Relaxed structures from a DFT study of I2 adsorbed on Si-terminated NbSi2(10-12)

They can include metastable forms and reference structures, such as a clean host or a free molecule. Learned potentials proposed many of the starting structures, and made any amorphous part.

A slab (I2Nb27Si60), relaxed in rev-vdW-DF2 with the first 45 atoms held:
89
Lattice="14.3393 0 0 -4.658 10.7008 0 0 0 25" pbc="T T F"
Si 10.837 1.617 6
Si 6.56 2.243 6.037
Si -0.275 5.184 6
Si 9.787 5.81 6.037
Si 2.952 8.751 6
Si -1.325 9.377 6.037
Si 13.782 0.504 6.487
Si 2.67 4.071 6.487
Si 5.897 7.638 6.487
Nb 8.364 0.541 6.881
Si 4.105 1.081 6.863
Nb 11.592 4.108 6.881
Si 7.332 4.648 6.863
Nb 0.479 7.674 6.881
Si 10.559 8.215 6.863
Nb 0.284 2.986 7.313
Nb 3.511 6.553 7.313
Nb 6.738 10.12 7.313
Nb 1.702 0.082 7.744
Nb 4.929 3.648 7.744
Nb 8.156 7.215 7.744
Si 9.119 3.031 7.763
Si -1.993 6.598 7.763
Si 1.234 10.165 7.763
Si 12.238 1.901 8.138
Si 1.126 5.468 8.138
Si 4.353 9.035 8.138
Si 6.803 2.023 8.588
Si 2.526 2.649 8.626
Si 10.03 5.59 8.588
Si 5.753 6.216 8.626
Si -1.082 9.157 8.588
Si 8.981 9.783 8.626
Si 9.748 0.911 9.076
Si -1.364 4.478 9.076
Si 1.863 8.045 9.076
Nb 4.331 0.947 9.47
Si 0.071 1.487 9.451
Nb 7.558 4.514 9.47
Si 3.298 5.054 9.451
Nb 10.785 8.081 9.47
Si 6.525 8.621 9.451
Nb 10.589 3.393 9.901
Nb -0.523 6.96 9.901
Nb 2.704 10.526 9.901
Si 5.06 3.412 10.321
Nb 0.892 4.065 10.312
Si 8.306 6.984 10.32
Si -2.8 10.553 10.321
Nb 12.018 0.504 10.383
Nb 4.128 7.643 10.384
Si 8.181 2.312 10.709
Si 11.438 5.877 10.718
Si 0.301 9.442 10.714
Si 6.012 5.962 11.133
Si 9.258 9.535 11.134
Si 2.736 2.422 11.227
Si 12.875 3.154 11.21
Si 1.744 6.661 11.216
Si 5.003 10.292 11.233
Si 5.673 1.333 11.721
Si 8.927 4.896 11.686
Si -2.186 8.456 11.691
Nb 0.319 1.367 12.025
Nb 3.525 4.922 12.035
Nb 6.77 8.477 12.017
Si 10.326 1.929 12.135
Si 2.443 9.036 12.148
Si -0.666 5.475 12.178
Nb 3.323 0.203 12.415
Nb 6.546 3.781 12.401
Nb 9.783 7.345 12.411
Nb 7.916 0.906 12.891
Nb 11.16 4.467 12.899
Nb 0.044 8.007 12.884
Si 1.226 3.693 12.962
Si 4.812 6.913 13.107
Si 8.07 10.454 13.113
Si 4.142 2.615 13.235
Si 7.376 6.182 13.238
Si 12.455 2.081 13.315
Si 4.557 9.225 13.33
Si -3.724 9.758 13.256
Si 8.833 3.343 13.586
Si 1.572 6.048 13.573
Si -2.237 6.881 13.591
Si 0.957 10.43 13.599
I 9.176 0.122 15.456
I 12.369 3.667 15.469

A slab (I2Nb27Si60), relaxed in rev-vdW-DF2 with the first 45 atoms held:
89
Lattice="14.3393 0 0 -4.658 10.7008 0 0 0 25" pbc="T T F"
Si 10.837 1.617 6
Si 6.56 2.243 6.037
Si -0.275 5.184 6
Si 9.787 5.81 6.037
Si 2.952 8.751 6
Si -1.325 9.377 6.037
Si 13.782 0.504 6.487
Si 2.67 4.071 6.487
Si 5.897 7.638 6.487
Nb 8.364 0.541 6.881
Si 4.105 1.081 6.863
Nb 11.592 4.108 6.881
Si 7.332 4.648 6.863
Nb 0.479 7.674 6.881
Si 10.559 8.215 6.863
Nb 0.284 2.986 7.313
Nb 3.511 6.553 7.313
Nb 6.738 10.12 7.313
Nb 1.702 0.082 7.744
Nb 4.929 3.648 7.744
Nb 8.156 7.215 7.744
Si 9.119 3.031 7.763
Si -1.993 6.598 7.763
Si 1.234 10.165 7.763
Si 12.238 1.901 8.138
Si 1.126 5.468 8.138
Si 4.353 9.035 8.138
Si 6.803 2.023 8.588
Si 2.526 2.649 8.626
Si 10.03 5.59 8.588
Si 5.753 6.216 8.626
Si -1.082 9.157 8.588
Si 8.981 9.783 8.626
Si 9.748 0.911 9.076
Si -1.364 4.478 9.076
Si 1.863 8.045 9.076
Nb 4.331 0.947 9.47
Si 0.071 1.487 9.451
Nb 7.558 4.514 9.47
Si 3.298 5.054 9.451
Nb 10.785 8.081 9.47
Si 6.525 8.621 9.451
Nb 10.589 3.393 9.901
Nb -0.523 6.96 9.901
Nb 2.704 10.526 9.901
Nb 12.005 0.497 10.334
Si 5.089 3.423 10.325
Nb 0.898 4.064 10.305
Si 8.314 6.99 10.32
Nb 4.119 7.627 10.306
Si -2.797 10.557 10.323
Si 8.226 2.304 10.717
Si 11.443 5.88 10.711
Si 0.334 9.441 10.713
Si 12.839 3.069 11.148
Si 1.724 6.635 11.179
Si 9.185 9.559 11.236
Si 4.947 10.206 11.18
Si 2.726 2.432 11.255
Si 5.949 5.996 11.253
Si 5.71 1.327 11.712
Si 8.933 4.896 11.713
Si -2.182 8.46 11.714
Nb 0.307 1.394 12.034
Nb 3.537 4.952 12.037
Nb 6.764 8.519 12.035
Si 10.47 1.898 12.228
Si -0.646 5.479 12.217
Si 2.58 9.036 12.216
Nb 3.357 0.205 12.407
Nb 6.585 3.772 12.414
Nb 9.805 7.344 12.409
Nb 11.207 4.466 12.84
Nb 7.971 0.885 12.866
Si 1.161 3.815 12.94
Si 4.377 7.35 12.943
Nb 0.081 8.026 12.865
Si 12.336 0.222 12.986
Si 4.199 2.64 13.206
Si 7.422 6.213 13.202
Si -3.699 9.787 13.2
Si 12.902 2.706 13.595
Si 8.932 3.295 13.602
Si 1.72 6.198 13.579
Si -2.196 6.867 13.609
Si 4.904 9.705 13.568
Si 1.034 10.432 13.605
I 12.381 0.906 15.778
I 12.644 1.737 18.556
